Relaxed structures: CaMgAg5

In CaMgAg5, a fraction x of the Ag atoms was replaced by Au. Every composition used one cell of 7 atoms with 5 of these sites, and the atoms and the lattice relaxed.

CaMgAg5 (I-4m2), relaxed in PBEsol (our DFT code):
{"group": "I-4m2", "cell": {"a": 7.09, "c": 5.343}, "sites": [["Ag", "2c", 0, 0.5, 0.25], ["Ag", "8g", 0.1953, 0.1953, 0.5], ["Ca", "2a", 0, 0, 0], ["Mg", "2d", 0, 0.5, 0.75]]}

CaMgAg5 (I-4m2), relaxed in BEEF-vdW (VASP):
{"group": "I-4m2", "cell": {"a": 7.332, "c": 5.52}, "sites": [["Ag", "2c", 0, 0.5, 0.25], ["Ag", "8g", 0.1956, 0.1956, 0.5], ["Ca", "2a", 0, 0, 0], ["Mg", "2d", 0, 0.5, 0.75]]}

CaMgAg5 (I-4m2), relaxed in r2SCAN+D3(BJ)-ATM+SOC (our DFT code):
{"group": "I-4m2", "cell": {"a": 7.119, "c": 5.371}, "sites": [["Ag", "2c", 0, 0.5, 0.25], ["Ag", "8g", 0.1954, 0.1954, 0.5], ["Ca", "2a", 0, 0, 0], ["Mg", "2d", 0, 0.5, 0.75]]}

CaMgAg5 (I-4m2), relaxed in HSE06 (our DFT code):
{"group": "I-4m2", "cell": {"a": 7.249, "c": 5.429}, "sites": [["Ag", "2c", 0, 0.5, 0.25], ["Ag", "8g", 0.1946, 0.1946, 0.5], ["Ca", "2a", 0, 0, 0], ["Mg", "2d", 0, 0.5, 0.75]]}

CaMgAg5 (I-4m2), relaxed in HSE12s (our DFT code):
{"group": "I-4m2", "cell": {"a": 7.273, "c": 5.445}, "sites": [["Ag", "2c", 0, 0.5, 0.25], ["Ag", "8g", 0.1945, 0.1945, 0.5], ["Ca", "2a", 0, 0, 0], ["Mg", "2d", 0, 0.5, 0.75]]}

CaMgAg4Au (I-4m2), relaxed in PBEsol (our DFT code):
{"group": "I-4m2", "cell": {"a": 7.072, "c": 5.338}, "sites": [["Ag", "8g", 0.1953, 0.1953, 0.5], ["Au", "2c", 0, 0.5, 0.25], ["Ca", "2a", 0, 0, 0], ["Mg", "2d", 0, 0.5, 0.75]]}

CaMgAg4Au (I-4m2), relaxed in BEEF-vdW (VASP):
{"group": "I-4m2", "cell": {"a": 7.33, "c": 5.484}, "sites": [["Ag", "8g", 0.1951, 0.1951, 0.5], ["Au", "2c", 0, 0.5, 0.25], ["Ca", "2a", 0, 0, 0], ["Mg", "2d", 0, 0.5, 0.75]]}

CaMgAg4Au (I-4m2), relaxed in r2SCAN+D3(BJ)-ATM+SOC (our DFT code):
{"group": "I-4m2", "cell": {"a": 7.097, "c": 5.354}, "sites": [["Ag", "8g", 0.1953, 0.1953, 0.5], ["Au", "2c", 0, 0.5, 0.25], ["Ca", "2a", 0, 0, 0], ["Mg", "2d", 0, 0.5, 0.75]]}

CaMgAg4Au (I-4m2), relaxed in HSE06 (our DFT code):
{"group": "I-4m2", "cell": {"a": 7.22, "c": 5.406}, "sites": [["Ag", "8g", 0.1947, 0.1947, 0.5], ["Au", "2c", 0, 0.5, 0.25], ["Ca", "2a", 0, 0, 0], ["Mg", "2d", 0, 0.5, 0.75]]}

CaMgAg4Au (I-4m2), relaxed in HSE12s (our DFT code):
{"group": "I-4m2", "cell": {"a": 7.24, "c": 5.417}, "sites": [["Ag", "8g", 0.1946, 0.1946, 0.5], ["Au", "2c", 0, 0.5, 0.25], ["Ca", "2a", 0, 0, 0], ["Mg", "2d", 0, 0.5, 0.75]]}

CaMgAg2Au3 (C2), relaxed in PBEsol (our DFT code):
{"group": "C2", "cell": {"a": 5.336, "b": 9.991, "c": 5.605, "beta": 117.19}, "sites": [["Ag", "2a", 0, 0.3041, 0], ["Ag", "2b", 0, 0.2495, 0.5], ["Au", "2a", 0, 0.6978, 0], ["Au", "4c", 0.2, 0.4995, 0.3965], ["Ca", "2a", 0, 0.9985, 0], ["Mg", "2b", 0, 0.7511, 0.5]]}

CaMgAg2Au3 (C2), relaxed in BEEF-vdW (VASP):
{"group": "C2", "cell": {"a": 5.52, "b": 10.311, "c": 5.745, "beta": 116.73}, "sites": [["Ag", "2a", 0, 0.3033, 0], ["Ag", "2b", 0, 0.2481, 0.5], ["Au", "2a", 0, 0.7004, 0], ["Au", "4c", 0.2004, 0.499, 0.3963], ["Ca", "2a", 0, 0.999, 0], ["Mg", "2b", 0, 0.7512, 0.5]]}

CaMgAg2Au3 (C2), relaxed in r2SCAN+D3(BJ)-ATM+SOC (our DFT code):
{"group": "C2", "cell": {"a": 5.356, "b": 9.991, "c": 5.609, "beta": 116.92}, "sites": [["Ag", "2a", 0, 0.3045, 0], ["Ag", "2b", 0, 0.2496, 0.5], ["Au", "2a", 0, 0.697, 0], ["Au", "4c", 0.2014, 0.4997, 0.3984], ["Ca", "2a", 0, 0.9982, 0], ["Mg", "2b", 0, 0.7513, 0.5]]}

CaMgAg2Au3 (C2), relaxed in HSE06 (our DFT code):
{"group": "C2", "cell": {"a": 5.41, "b": 10.147, "c": 5.683, "beta": 116.95}, "sites": [["Ag", "2a", 0, 0.305, 0], ["Ag", "2b", 0, 0.2498, 0.5], ["Au", "2a", 0, 0.6964, 0], ["Au", "4c", 0.2005, 0.4998, 0.3967], ["Ca", "2a", 0, 0.9978, 0], ["Mg", "2b", 0, 0.7514, 0.5]]}

CaMgAg2Au3 (C2), relaxed in HSE12s (our DFT code):
{"group": "C2", "cell": {"a": 5.417, "b": 10.166, "c": 5.687, "beta": 116.81}, "sites": [["Ag", "2a", 0, 0.3054, 0], ["Ag", "2b", 0, 0.2498, 0.5], ["Au", "2a", 0, 0.696, 0], ["Au", "4c", 0.2007, 0.4998, 0.3969], ["Ca", "2a", 0, 0.9978, 0], ["Mg", "2b", 0, 0.7515, 0.5]]}

CaMgAgAu4 (I-4m2), relaxed in PBEsol (our DFT code):
{"group": "I-4m2", "cell": {"a": 7.05, "c": 5.337}, "sites": [["Ag", "2c", 0, 0.5, 0.25], ["Au", "8g", 0.1984, 0.1984, 0.5], ["Ca", "2a", 0, 0, 0], ["Mg", "2d", 0, 0.5, 0.75]]}

CaMgAgAu4 (I-4m2), relaxed in BEEF-vdW (VASP):
{"group": "I-4m2", "cell": {"a": 7.255, "c": 5.527}, "sites": [["Ag", "2c", 0, 0.5, 0.25], ["Au", "8g", 0.1995, 0.1995, 0.5], ["Ca", "2a", 0, 0, 0], ["Mg", "2d", 0, 0.5, 0.75]]}

CaMgAgAu4 (I-4m2), relaxed in r2SCAN+D3(BJ)-ATM+SOC (our DFT code):
{"group": "I-4m2", "cell": {"a": 7.059, "c": 5.351}, "sites": [["Ag", "2c", 0, 0.5, 0.25], ["Au", "8g", 0.1985, 0.1985, 0.5], ["Ca", "2a", 0, 0, 0], ["Mg", "2d", 0, 0.5, 0.75]]}

CaMgAgAu4 (I-4m2), relaxed in HSE06 (our DFT code):
{"group": "I-4m2", "cell": {"a": 7.152, "c": 5.402}, "sites": [["Ag", "2c", 0, 0.5, 0.25], ["Au", "8g", 0.1979, 0.1979, 0.5], ["Ca", "2a", 0, 0, 0], ["Mg", "2d", 0, 0.5, 0.75]]}

CaMgAgAu4 (I-4m2), relaxed in HSE12s (our DFT code):
{"group": "I-4m2", "cell": {"a": 7.163, "c": 5.408}, "sites": [["Ag", "2c", 0, 0.5, 0.25], ["Au", "8g", 0.1978, 0.1978, 0.5], ["Ca", "2a", 0, 0, 0], ["Mg", "2d", 0, 0.5, 0.75]]}

CaMgAu5 (I-4m2), relaxed in PBEsol (our DFT code):
{"group": "I-4m2", "cell": {"a": 7.046, "c": 5.337}, "sites": [["Au", "2c", 0, 0.5, 0.25], ["Au", "8g", 0.1981, 0.1981, 0.5], ["Ca", "2a", 0, 0, 0], ["Mg", "2d", 0, 0.5, 0.75]]}

CaMgAu5 (I-4m2), relaxed in BEEF-vdW (VASP):
{"group": "I-4m2", "cell": {"a": 7.278, "c": 5.483}, "sites": [["Au", "2c", 0, 0.5, 0.25], ["Au", "8g", 0.1987, 0.1987, 0.5], ["Ca", "2a", 0, 0, 0], ["Mg", "2d", 0, 0.5, 0.75]]}

CaMgAu5 (I-4m2), relaxed in r2SCAN+D3(BJ)-ATM+SOC (our DFT code):
{"group": "I-4m2", "cell": {"a": 7.056, "c": 5.337}, "sites": [["Au", "2c", 0, 0.5, 0.25], ["Au", "8g", 0.1982, 0.1982, 0.5], ["Ca", "2a", 0, 0, 0], ["Mg", "2d", 0, 0.5, 0.75]]}

CaMgAu5 (I-4m2), relaxed in HSE06 (our DFT code):
{"group": "I-4m2", "cell": {"a": 7.136, "c": 5.393}, "sites": [["Au", "2c", 0, 0.5, 0.25], ["Au", "8g", 0.1978, 0.1978, 0.5], ["Ca", "2a", 0, 0, 0], ["Mg", "2d", 0, 0.5, 0.75]]}

CaMgAu5 (I-4m2), relaxed in HSE12s (our DFT code):
{"group": "I-4m2", "cell": {"a": 7.148, "c": 5.394}, "sites": [["Au", "2c", 0, 0.5, 0.25], ["Au", "8g", 0.1976, 0.1976, 0.5], ["Ca", "2a", 0, 0, 0], ["Mg", "2d", 0, 0.5, 0.75]]}
